Relaxed structures from a DFT study of Ru(tmm)(CO)3 adsorbed on Ru(0001) precovered with 10.1 O per nm²

They can include metastable forms and reference structures, such as a clean host or a free molecule. Learned potentials proposed many of the starting structures, and made any amorphous part.

A slab (C7H6O19Ru101), relaxed in rev-vdW-DF2 with the first 50 atoms held:
133
Lattice="13.5531 0 0 -6.7765 11.7373 0 0 0 27.5" pbc="T T F"
Ru 0 1.565 6
Ru 2.711 1.565 6
Ru 5.421 1.565 6
Ru 8.132 1.565 6
Ru 10.842 1.565 6
Ru -1.355 3.912 6
Ru 1.355 3.912 6
Ru 4.066 3.912 6
Ru 6.777 3.912 6
Ru 9.487 3.912 6
Ru -2.711 6.26 6
Ru 0 6.26 6
Ru 2.711 6.26 6
Ru 5.421 6.26 6
Ru 8.132 6.26 6
Ru -4.066 8.607 6
Ru -1.355 8.607 6
Ru 1.355 8.607 6
Ru 4.066 8.607 6
Ru 6.776 8.607 6
Ru -5.421 10.955 6
Ru -2.711 10.955 6
Ru 0 10.955 6
Ru 2.711 10.955 6
Ru 5.421 10.955 6
Ru 1.355 0.782 8.138
Ru 4.066 0.782 8.138
Ru 6.777 0.782 8.138
Ru 9.487 0.782 8.138
Ru 12.198 0.782 8.138
Ru 0 3.13 8.138
Ru 2.711 3.13 8.138
Ru 5.421 3.13 8.138
Ru 8.132 3.13 8.138
Ru 10.843 3.13 8.138
Ru -1.355 5.477 8.138
Ru 1.355 5.477 8.138
Ru 4.066 5.477 8.138
Ru 6.777 5.477 8.138
Ru 9.487 5.477 8.138
Ru -2.711 7.825 8.138
Ru 0 7.825 8.138
Ru 2.711 7.825 8.138
Ru 5.421 7.825 8.138
Ru 8.132 7.825 8.138
Ru -4.066 10.172 8.138
Ru -1.355 10.172 8.138
Ru 1.355 10.172 8.138
Ru 4.066 10.172 8.138
Ru 6.777 10.172 8.138
Ru 0.008 1.565 10.248
Ru 10.849 1.562 10.243
Ru -2.703 6.263 10.241
Ru 4.077 8.606 10.25
Ru 6.776 8.592 10.245
Ru 0.005 10.952 10.247
Ru 2.714 10.956 10.243
Ru 2.713 1.559 10.342
Ru 5.426 1.577 10.272
Ru 8.14 1.569 10.341
Ru -1.352 3.904 10.302
Ru 1.353 3.919 10.255
Ru 4.075 3.903 10.27
Ru 6.772 3.903 10.264
Ru 9.491 3.909 10.253
Ru 0.017 6.25 10.277
Ru 2.707 6.26 10.25
Ru 5.421 6.265 10.305
Ru 8.151 6.261 10.313
Ru -4.058 8.609 10.264
Ru -1.36 8.611 10.305
Ru 1.362 8.61 10.304
Ru -5.409 10.949 10.266
Ru -2.714 10.948 10.269
Ru 5.429 10.948 10.341
Ru 1.364 0.771 12.422
Ru 9.493 0.784 12.429
Ru 12.198 0.775 12.423
Ru 8.143 3.132 12.435
Ru 10.857 3.109 12.418
Ru -0.015 3.176 12.424
Ru -1.318 5.472 12.352
Ru 1.299 5.494 12.435
Ru 4.077 5.495 12.429
Ru 6.786 5.533 12.386
Ru 9.514 5.484 12.425
Ru -2.69 7.811 12.398
Ru 0.017 7.829 12.393
Ru 2.692 7.824 12.397
Ru 5.471 7.793 12.43
Ru 8.106 7.769 12.449
Ru -1.341 10.144 12.431
Ru 1.351 10.164 12.392
Ru 4.07 10.179 12.417
Ru 4.052 0.794 12.47
Ru 6.81 0.801 12.454
Ru 2.7 3.107 12.456
Ru 5.424 3.132 12.479
Ru -4.045 10.18 12.493
Ru 6.755 10.172 12.458
O 0.004 1.587 13.645
O 6.812 4.028 13.647
O 4.071 8.591 13.634
O 5.444 1.559 13.692
O 10.851 1.554 13.685
O 1.305 3.932 13.686
O 4.053 3.933 13.668
O 9.506 3.917 13.662
O -2.591 6.235 13.661
O 2.671 6.295 13.651
O -4.035 8.534 13.66
O 6.769 8.568 13.71
O -2.67 10.943 13.698
O 0.029 10.903 13.668
O 2.7 10.934 13.664
O -5.45 10.987 13.69
H -1.071 7.749 14.512
C -0.006 7.941 14.742
H 0.33 8.977 14.813
H -0.812 5.401 15.254
C 0.702 6.95 15.538
C -0.028 5.778 15.912
H 2.079 8.448 16.306
H 0.463 5.035 16.542
C 1.596 7.49 16.508
O -3.668 7.17 16.853
C -2.541 7.372 16.913
Ru -0.621 7.647 17.005
H 2.133 6.809 17.17
C -0.637 9.487 17.625
O -0.613 10.574 17.989
C -0.454 6.91 18.726
O -0.318 6.434 19.766

A slab (C7H6O19Ru101), relaxed in rev-vdW-DF2 with the first 50 atoms held:
133
Lattice="13.5531 0 0 -6.7765 11.7373 0 0 0 27.5" pbc="T T F"
Ru 0 1.565 6
Ru 2.711 1.565 6
Ru 5.421 1.565 6
Ru 8.132 1.565 6
Ru 10.842 1.565 6
Ru -1.355 3.912 6
Ru 1.355 3.912 6
Ru 4.066 3.912 6
Ru 6.777 3.912 6
Ru 9.487 3.912 6
Ru -2.711 6.26 6
Ru 0 6.26 6
Ru 2.711 6.26 6
Ru 5.421 6.26 6
Ru 8.132 6.26 6
Ru -4.066 8.607 6
Ru -1.355 8.607 6
Ru 1.355 8.607 6
Ru 4.066 8.607 6
Ru 6.776 8.607 6
Ru -5.421 10.955 6
Ru -2.711 10.955 6
Ru 0 10.955 6
Ru 2.711 10.955 6
Ru 5.421 10.955 6
Ru 1.355 0.782 8.138
Ru 4.066 0.782 8.138
Ru 6.777 0.782 8.138
Ru 9.487 0.782 8.138
Ru 12.198 0.782 8.138
Ru 0 3.13 8.138
Ru 2.711 3.13 8.138
Ru 5.421 3.13 8.138
Ru 8.132 3.13 8.138
Ru 10.843 3.13 8.138
Ru -1.355 5.477 8.138
Ru 1.355 5.477 8.138
Ru 4.066 5.477 8.138
Ru 6.777 5.477 8.138
Ru 9.487 5.477 8.138
Ru -2.711 7.825 8.138
Ru 0 7.825 8.138
Ru 2.711 7.825 8.138
Ru 5.421 7.825 8.138
Ru 8.132 7.825 8.138
Ru -4.066 10.172 8.138
Ru -1.355 10.172 8.138
Ru 1.355 10.172 8.138
Ru 4.066 10.172 8.138
Ru 6.777 10.172 8.138
Ru 5.431 1.567 10.232
Ru 0.011 1.565 10.258
Ru 2.714 1.552 10.28
Ru 8.143 1.559 10.26
Ru 10.841 1.559 10.261
Ru -1.353 3.918 10.265
Ru 1.364 3.901 10.294
Ru 4.066 3.903 10.292
Ru 6.782 3.919 10.264
Ru 9.485 3.908 10.33
Ru -2.703 6.258 10.28
Ru -0.002 6.262 10.275
Ru 2.715 6.261 10.257
Ru 5.432 6.254 10.254
Ru 8.125 6.252 10.255
Ru -4.059 8.603 10.273
Ru -1.362 8.602 10.267
Ru 1.362 8.595 10.287
Ru 4.064 8.603 10.262
Ru 6.781 8.589 10.283
Ru -5.396 10.971 10.287
Ru -2.719 10.96 10.292
Ru 0.003 10.956 10.296
Ru 2.716 10.961 10.252
Ru 5.411 10.961 10.281
Ru 6.733 10.151 12.316
Ru 6.765 0.732 12.408
Ru 4.029 0.761 12.394
Ru 12.162 0.75 12.398
Ru 2.712 3.143 12.435
Ru 0.022 3.155 12.406
Ru 5.393 3.158 12.404
Ru 1.391 5.434 12.413
Ru 4.041 5.443 12.41
Ru 9.49 5.451 12.445
Ru 8.088 7.822 12.408
Ru 5.447 7.862 12.418
Ru -1.343 10.197 12.383
Ru 1.339 10.184 12.428
Ru 4.117 10.169 12.421
Ru 1.421 0.782 12.497
Ru 9.483 0.786 12.465
Ru 8.144 3.137 12.451
Ru 10.818 3.145 12.453
Ru -1.353 5.446 12.481
Ru 6.781 5.468 12.468
Ru -2.713 7.833 12.495
Ru 2.715 7.825 12.54
Ru -0.004 7.859 12.501
Ru -4.064 10.221 12.532
O -0.005 1.556 13.594
O 5.381 1.559 13.592
O 5.395 6.266 13.63
O 2.73 10.935 13.643
O 8.096 1.552 13.663
O 10.846 1.569 13.672
O -1.336 3.879 13.688
O 6.752 3.894 13.677
O 2.72 6.144 13.701
O -2.728 6.21 13.693
O 0.052 6.202 13.659
O 8.136 6.266 13.67
O -4.147 8.614 13.665
O -1.369 8.724 13.697
O 1.326 8.678 13.711
O 4.191 8.667 13.702
C -5.444 10.969 13.967
O 7.078 10.413 14.41
C 2.653 3.307 14.643
H 1.701 3.83 14.814
H 3.483 3.998 14.844
Ru 2.981 0.027 14.861
C -1.941 11.16 15.123
H 0.629 1.571 15.563
C 2.739 2.163 15.577
O -0.944 10.864 15.615
H 4.908 2.102 15.753
C 1.609 1.394 16.007
C 3.965 1.689 16.114
C -4.197 10.586 16.296
H 1.597 1.037 17.038
H 3.977 1.264 17.119
O -4.465 9.836 17.122

A slab (C7H6O19Ru101), relaxed in rev-vdW-DF2 with the first 50 atoms held:
133
Lattice="13.5531 0 0 -6.7765 11.7373 0 0 0 27.5" pbc="T T F"
Ru 0 1.565 6
Ru 2.711 1.565 6
Ru 5.421 1.565 6
Ru 8.132 1.565 6
Ru 10.842 1.565 6
Ru -1.355 3.912 6
Ru 1.355 3.912 6
Ru 4.066 3.912 6
Ru 6.777 3.912 6
Ru 9.487 3.912 6
Ru -2.711 6.26 6
Ru 0 6.26 6
Ru 2.711 6.26 6
Ru 5.421 6.26 6
Ru 8.132 6.26 6
Ru -4.066 8.607 6
Ru -1.355 8.607 6
Ru 1.355 8.607 6
Ru 4.066 8.607 6
Ru 6.776 8.607 6
Ru -5.421 10.955 6
Ru -2.711 10.955 6
Ru 0 10.955 6
Ru 2.711 10.955 6
Ru 5.421 10.955 6
Ru 1.355 0.782 8.138
Ru 4.066 0.782 8.138
Ru 6.777 0.782 8.138
Ru 9.487 0.782 8.138
Ru 12.198 0.782 8.138
Ru 0 3.13 8.138
Ru 2.711 3.13 8.138
Ru 5.421 3.13 8.138
Ru 8.132 3.13 8.138
Ru 10.843 3.13 8.138
Ru -1.355 5.477 8.138
Ru 1.355 5.477 8.138
Ru 4.066 5.477 8.138
Ru 6.777 5.477 8.138
Ru 9.487 5.477 8.138
Ru -2.711 7.825 8.138
Ru 0 7.825 8.138
Ru 2.711 7.825 8.138
Ru 5.421 7.825 8.138
Ru 8.132 7.825 8.138
Ru -4.066 10.172 8.138
Ru -1.355 10.172 8.138
Ru 1.355 10.172 8.138
Ru 4.066 10.172 8.138
Ru 6.777 10.172 8.138
Ru 5.426 1.555 10.247
Ru 1.377 3.925 10.249
Ru 9.483 3.929 10.24
Ru 8.134 6.26 10.247
Ru -4.06 8.607 10.25
Ru -1.341 8.605 10.244
Ru -5.428 10.949 10.248
Ru 0.013 1.56 10.301
Ru 2.717 1.575 10.257
Ru 8.134 1.578 10.261
Ru 10.836 1.567 10.297
Ru -1.359 3.906 10.27
Ru 4.058 3.904 10.316
Ru 6.786 3.905 10.317
Ru 5.426 6.25 10.254
Ru -2.719 6.27 10.312
Ru 0.012 6.255 10.267
Ru 2.702 6.254 10.272
Ru 1.357 8.588 10.311
Ru 4.068 8.617 10.273
Ru 6.784 8.614 10.344
Ru 2.729 10.945 10.26
Ru 5.413 10.929 10.25
Ru -2.712 10.955 10.307
Ru 0 10.964 10.281
Ru 1.384 0.761 12.41
Ru 4.092 0.752 12.429
Ru 6.742 0.762 12.424
Ru 9.459 0.765 12.407
Ru -0.083 3.075 12.444
Ru 2.686 3.141 12.422
Ru 10.941 3.117 12.449
Ru 5.424 3.187 12.419
Ru 8.163 3.154 12.423
Ru 6.747 5.443 12.417
Ru -1.391 5.51 12.372
Ru 9.542 5.457 12.422
Ru -2.717 7.842 12.431
Ru 8.138 7.832 12.422
Ru 0.02 7.873 12.435
Ru -4.078 10.175 12.42
Ru -1.33 10.227 12.378
Ru 1.329 10.159 12.364
Ru 6.773 10.186 12.442
Ru 12.19 0.891 12.452
Ru 4.09 5.424 12.457
Ru 1.343 5.47 12.483
Ru 2.69 7.819 12.451
Ru 5.455 7.833 12.454
Ru 4.069 10.183 12.479
O 2.735 1.565 13.65
O 5.421 1.612 13.645
O 8.117 1.568 13.637
O 8.142 6.231 13.626
O -0.11 6.273 13.644
O -1.323 8.727 13.644
O 1.296 3.852 13.661
O 9.568 3.901 13.675
O 2.727 6.24 13.684
O 5.45 6.232 13.686
O -4.055 8.607 13.677
O 4.074 8.595 13.669
O 2.608 10.93 13.651
O -5.419 10.956 13.684
O 5.441 11.04 13.661
O -1.362 2.357 13.839
H 4.304 2.954 15.645
H 4.392 4.811 15.62
C 6.321 3.794 15.841
C 4.884 3.86 15.831
H 6.354 1.629 16.124
H 6.553 5.955 16.05
C 6.878 2.563 16.328
C 6.99 4.983 16.286
H 8.073 4.961 16.409
H 7.959 2.489 16.451
Ru 5.869 3.848 17.879
C 4.93 5.346 18.635
C 4.803 2.466 18.686
O 4.369 6.263 19.049
O 4.166 1.617 19.131
C 7.281 3.809 19.171
O 8.16 3.783 19.913

A slab (C7H6O19Ru101), relaxed in rev-vdW-DF2 with the first 50 atoms held:
133
Lattice="13.5531 0 0 -6.7765 11.7373 0 0 0 27.5" pbc="T T F"
Ru 0 1.565 6
Ru 2.711 1.565 6
Ru 5.421 1.565 6
Ru 8.132 1.565 6
Ru 10.842 1.565 6
Ru -1.355 3.912 6
Ru 1.355 3.912 6
Ru 4.066 3.912 6
Ru 6.777 3.912 6
Ru 9.487 3.912 6
Ru -2.711 6.26 6
Ru 0 6.26 6
Ru 2.711 6.26 6
Ru 5.421 6.26 6
Ru 8.132 6.26 6
Ru -4.066 8.607 6
Ru -1.355 8.607 6
Ru 1.355 8.607 6
Ru 4.066 8.607 6
Ru 6.776 8.607 6
Ru -5.421 10.955 6
Ru -2.711 10.955 6
Ru 0 10.955 6
Ru 2.711 10.955 6
Ru 5.421 10.955 6
Ru 1.355 0.782 8.138
Ru 4.066 0.782 8.138
Ru 6.777 0.782 8.138
Ru 9.487 0.782 8.138
Ru 12.198 0.782 8.138
Ru 0 3.13 8.138
Ru 2.711 3.13 8.138
Ru 5.421 3.13 8.138
Ru 8.132 3.13 8.138
Ru 10.843 3.13 8.138
Ru -1.355 5.477 8.138
Ru 1.355 5.477 8.138
Ru 4.066 5.477 8.138
Ru 6.777 5.477 8.138
Ru 9.487 5.477 8.138
Ru -2.711 7.825 8.138
Ru 0 7.825 8.138
Ru 2.711 7.825 8.138
Ru 5.421 7.825 8.138
Ru 8.132 7.825 8.138
Ru -4.066 10.172 8.138
Ru -1.355 10.172 8.138
Ru 1.355 10.172 8.138
Ru 4.066 10.172 8.138
Ru 6.777 10.172 8.138
Ru 4.075 8.611 10.249
Ru 6.769 8.599 10.248
Ru -5.41 10.953 10.225
Ru 0.031 1.571 10.281
Ru 2.723 1.556 10.27
Ru 5.409 1.564 10.254
Ru 8.129 1.568 10.274
Ru 10.835 1.575 10.289
Ru -1.341 3.91 10.269
Ru 1.356 3.904 10.263
Ru 4.075 3.904 10.263
Ru 6.787 3.911 10.274
Ru 9.492 3.911 10.274
Ru -2.696 6.248 10.279
Ru 8.134 6.25 10.261
Ru -0.005 6.258 10.278
Ru 2.712 6.263 10.259
Ru 5.43 6.264 10.277
Ru -4.06 8.59 10.297
Ru -1.355 8.602 10.26
Ru 1.346 8.616 10.277
Ru 2.713 10.948 10.261
Ru 5.423 10.941 10.283
Ru -2.697 10.998 10.319
Ru 0.007 10.965 10.284
Ru 12.168 0.76 12.327
Ru 1.405 5.482 12.347
Ru 4.017 5.472 12.34
Ru -4.028 10.13 12.347
Ru 1.368 0.757 12.413
Ru 9.54 0.789 12.415
Ru 5.373 3.129 12.397
Ru 10.848 3.09 12.417
Ru 2.709 3.242 12.416
Ru 2.706 7.816 12.42
Ru 8.154 7.806 12.425
Ru -2.748 7.87 12.443
Ru 6.754 10.142 12.37
Ru -1.403 10.167 12.421
Ru 4.102 10.205 12.424
Ru 6.744 0.77 12.493
Ru 0.051 3.068 12.519
Ru 8.16 3.114 12.483
Ru -1.319 5.446 12.508
Ru 6.766 5.457 12.485
Ru 9.493 5.503 12.495
Ru 0.012 7.812 12.514
Ru 5.397 7.846 12.458
Ru 1.362 10.18 12.525
Ru 3.982 0.736 12.699
O 5.3 6.213 13.625
O -5.4 10.86 13.572
O 8.195 1.533 13.665
O 5.381 1.662 13.709
O -1.348 3.818 13.689
O 6.715 3.88 13.665
O 9.541 3.872 13.686
O 0.148 6.167 13.685
O -2.707 6.325 13.684
O 8.134 6.3 13.711
O 1.398 8.557 13.707
O 4.048 8.634 13.658
O 6.802 8.635 13.656
O -1.454 8.661 13.701
O -0.08 10.938 13.696
O 2.832 11.025 13.687
C 0.043 1.503 13.949
O 12.599 0.944 14.447
C 2.772 3.982 14.35
Ru 1.83 2.188 14.713
H -3.322 10.569 14.771
C -2.916 11.588 14.775
O 3.146 4.895 15.003
H -1.85 11.565 15.026
C 3.108 0.715 15.708
H 4.525 2.371 15.722
H -5.538 11.313 15.735
C 0.862 3.119 16.041
C 1.762 0.452 16.116
C 3.576 2 16.111
O 0.241 3.698 16.814
H 1.436 0.813 17.093
H 3.263 2.405 17.074

A slab (C7H6O19Ru101), relaxed in rev-vdW-DF2 with the first 50 atoms held:
133
Lattice="13.5531 0 0 -6.7765 11.7373 0 0 0 27.5" pbc="T T F"
Ru 0 1.565 6
Ru 2.711 1.565 6
Ru 5.421 1.565 6
Ru 8.132 1.565 6
Ru 10.842 1.565 6
Ru -1.355 3.912 6
Ru 1.355 3.912 6
Ru 4.066 3.912 6
Ru 6.777 3.912 6
Ru 9.487 3.912 6
Ru -2.711 6.26 6
Ru 0 6.26 6
Ru 2.711 6.26 6
Ru 5.421 6.26 6
Ru 8.132 6.26 6
Ru -4.066 8.607 6
Ru -1.355 8.607 6
Ru 1.355 8.607 6
Ru 4.066 8.607 6
Ru 6.776 8.607 6
Ru -5.421 10.955 6
Ru -2.711 10.955 6
Ru 0 10.955 6
Ru 2.711 10.955 6
Ru 5.421 10.955 6
Ru 1.355 0.782 8.138
Ru 4.066 0.782 8.138
Ru 6.777 0.782 8.138
Ru 9.487 0.782 8.138
Ru 12.198 0.782 8.138
Ru 0 3.13 8.138
Ru 2.711 3.13 8.138
Ru 5.421 3.13 8.138
Ru 8.132 3.13 8.138
Ru 10.843 3.13 8.138
Ru -1.355 5.477 8.138
Ru 1.355 5.477 8.138
Ru 4.066 5.477 8.138
Ru 6.777 5.477 8.138
Ru 9.487 5.477 8.138
Ru -2.711 7.825 8.138
Ru 0 7.825 8.138
Ru 2.711 7.825 8.138
Ru 5.421 7.825 8.138
Ru 8.132 7.825 8.138
Ru -4.066 10.172 8.138
Ru -1.355 10.172 8.138
Ru 1.355 10.172 8.138
Ru 4.066 10.172 8.138
Ru 6.777 10.172 8.138
Ru 5.425 1.553 10.245
Ru 1.375 3.923 10.25
Ru 9.485 3.929 10.238
Ru 8.134 6.261 10.247
Ru -1.341 8.607 10.244
Ru -5.428 10.948 10.248
Ru 5.414 10.927 10.25
Ru 0.012 1.56 10.3
Ru 2.718 1.574 10.256
Ru 8.133 1.576 10.26
Ru 10.835 1.565 10.296
Ru -1.358 3.91 10.274
Ru 4.056 3.908 10.312
Ru 6.788 3.909 10.309
Ru -2.712 6.271 10.32
Ru 0.01 6.254 10.272
Ru 2.705 6.255 10.269
Ru 5.425 6.25 10.256
Ru -4.059 8.606 10.251
Ru 1.359 8.591 10.308
Ru 4.07 8.616 10.274
Ru 6.784 8.612 10.347
Ru 2.729 10.945 10.26
Ru -2.713 10.958 10.309
Ru 0 10.968 10.281
Ru 1.382 0.759 12.408
Ru 4.1 0.759 12.438
Ru 6.734 0.768 12.434
Ru 9.458 0.766 12.409
Ru -0.085 3.075 12.445
Ru 2.683 3.143 12.421
Ru 10.94 3.114 12.443
Ru 5.425 3.178 12.393
Ru 8.159 3.152 12.416
Ru 6.744 5.44 12.419
Ru -1.401 5.503 12.4
Ru 9.537 5.458 12.415
Ru -2.715 7.845 12.433
Ru 2.691 7.818 12.447
Ru 8.139 7.83 12.425
Ru 0.02 7.886 12.425
Ru -4.079 10.175 12.421
Ru -1.329 10.231 12.378
Ru 1.33 10.161 12.364
Ru 6.773 10.185 12.443
Ru 12.19 0.888 12.451
Ru 4.095 5.418 12.468
Ru 1.355 5.466 12.471
Ru 5.457 7.825 12.461
Ru 4.07 10.182 12.478
O 2.733 1.565 13.644
O 8.115 1.571 13.638
O 8.137 6.228 13.626
O -0.079 6.291 13.619
O -1.32 8.732 13.646
O 2.609 10.929 13.65
O 5.421 1.65 13.662
O 1.29 3.854 13.662
O 9.561 3.897 13.665
O 2.726 6.243 13.681
O 5.453 6.217 13.7
O -4.054 8.608 13.681
O 4.073 8.593 13.666
O -5.419 10.956 13.685
O 5.442 11.038 13.662
O 12.19 2.349 13.837
H 11.12 4.025 15.625
H -0.703 4.697 15.697
C -2.293 6.2 15.845
C -1.771 4.861 15.852
H 9.188 5.53 15.991
C 9.888 6.326 16.246
H -0.336 7.105 16.186
C -1.408 7.208 16.355
H -4.093 7.324 16.353
H -1.782 8.227 16.468
Ru -2.226 5.767 17.887
C 10.309 4.305 18.608
C -0.558 5.345 18.747
O 9.681 3.422 18.996
O 0.459 5.1 19.226
C -2.801 7.076 19.159
O -3.156 7.892 19.89

A slab (C7H6O19Ru101), relaxed in rev-vdW-DF2 with the first 50 atoms held:
133
Lattice="13.5531 0 0 -6.7765 11.7373 0 0 0 27.5" pbc="T T F"
Ru 0 1.565 6
Ru 2.711 1.565 6
Ru 5.421 1.565 6
Ru 8.132 1.565 6
Ru 10.842 1.565 6
Ru -1.355 3.912 6
Ru 1.355 3.912 6
Ru 4.066 3.912 6
Ru 6.777 3.912 6
Ru 9.487 3.912 6
Ru -2.711 6.26 6
Ru 0 6.26 6
Ru 2.711 6.26 6
Ru 5.421 6.26 6
Ru 8.132 6.26 6
Ru -4.066 8.607 6
Ru -1.355 8.607 6
Ru 1.355 8.607 6
Ru 4.066 8.607 6
Ru 6.776 8.607 6
Ru -5.421 10.955 6
Ru -2.711 10.955 6
Ru 0 10.955 6
Ru 2.711 10.955 6
Ru 5.421 10.955 6
Ru 1.355 0.782 8.138
Ru 4.066 0.782 8.138
Ru 6.777 0.782 8.138
Ru 9.487 0.782 8.138
Ru 12.198 0.782 8.138
Ru 0 3.13 8.138
Ru 2.711 3.13 8.138
Ru 5.421 3.13 8.138
Ru 8.132 3.13 8.138
Ru 10.843 3.13 8.138
Ru -1.355 5.477 8.138
Ru 1.355 5.477 8.138
Ru 4.066 5.477 8.138
Ru 6.777 5.477 8.138
Ru 9.487 5.477 8.138
Ru -2.711 7.825 8.138
Ru 0 7.825 8.138
Ru 2.711 7.825 8.138
Ru 5.421 7.825 8.138
Ru 8.132 7.825 8.138
Ru -4.066 10.172 8.138
Ru -1.355 10.172 8.138
Ru 1.355 10.172 8.138
Ru 4.066 10.172 8.138
Ru 6.777 10.172 8.138
Ru 2.732 1.557 10.247
Ru 5.441 6.249 10.246
Ru 8.123 6.23 10.224
Ru -2.69 10.972 10.223
Ru -0.008 1.568 10.285
Ru 5.421 1.567 10.294
Ru 8.141 1.559 10.275
Ru 10.845 1.562 10.266
Ru -1.348 3.917 10.28
Ru 1.367 3.912 10.259
Ru 4.073 3.898 10.276
Ru 6.772 3.913 10.296
Ru 9.494 3.921 10.293
Ru -2.713 6.243 10.258
Ru -0.003 6.265 10.278
Ru 2.708 6.259 10.293
Ru -4.062 8.603 10.29
Ru -1.339 8.617 10.257
Ru 1.347 8.605 10.251
Ru 4.069 8.62 10.267
Ru 6.767 8.6 10.292
Ru -0.003 10.948 10.289
Ru -5.422 10.957 10.289
Ru 2.711 10.955 10.267
Ru 5.404 10.965 10.274
Ru 4.045 5.451 12.339
Ru 1.342 0.79 12.408
Ru 4.078 0.771 12.396
Ru 9.457 0.8 12.405
Ru 5.435 3.112 12.43
Ru 10.812 3.131 12.415
Ru 2.756 3.171 12.396
Ru 1.431 5.474 12.423
Ru 6.791 5.47 12.404
Ru 9.464 5.502 12.401
Ru -2.704 7.82 12.399
Ru 2.695 7.803 12.431
Ru 5.385 7.815 12.397
Ru 8.129 7.926 12.441
Ru -4.157 10.114 12.433
Ru -1.382 10.177 12.389
Ru 1.346 10.2 12.412
Ru 6.763 0.786 12.486
Ru 12.228 0.764 12.511
Ru 0.005 3.14 12.537
Ru 8.12 3.14 12.48
Ru -1.386 5.455 12.492
Ru 0.022 7.85 12.472
Ru 6.87 10.114 12.451
Ru 4.09 10.156 12.504
O 2.759 1.572 13.615
O 0.07 6.247 13.645
O 5.373 6.196 13.612
O 8.107 6.312 13.639
O -2.76 10.941 13.624
O 0.053 1.515 13.723
O 10.755 1.593 13.67
O -1.436 3.898 13.707
O 1.496 3.97 13.7
O -2.782 6.288 13.672
O 4.076 8.535 13.686
O 1.376 8.641 13.675
O -1.389 8.652 13.653
O 5.525 10.884 13.684
O 2.643 11.014 13.67
O -5.409 9.383 13.838
C 6.687 0.138 14.385
C 8.641 3.525 14.386
H 4.755 4.538 14.744
H 3.866 2.922 14.774
Ru 6.996 2.224 14.852
C 4.809 3.458 14.881
O 9.369 4.063 15.135
O -0.192 10.981 15.139
C 8.345 1.444 15.902
H 6.847 4.809 16.01
H 4.719 1.054 16.073
C 5.537 3.072 16.076
C 5.52 1.697 16.442
C 6.711 3.801 16.408
O 9.142 0.982 16.59
H 7.264 3.565 17.318
H 6.019 1.369 17.355
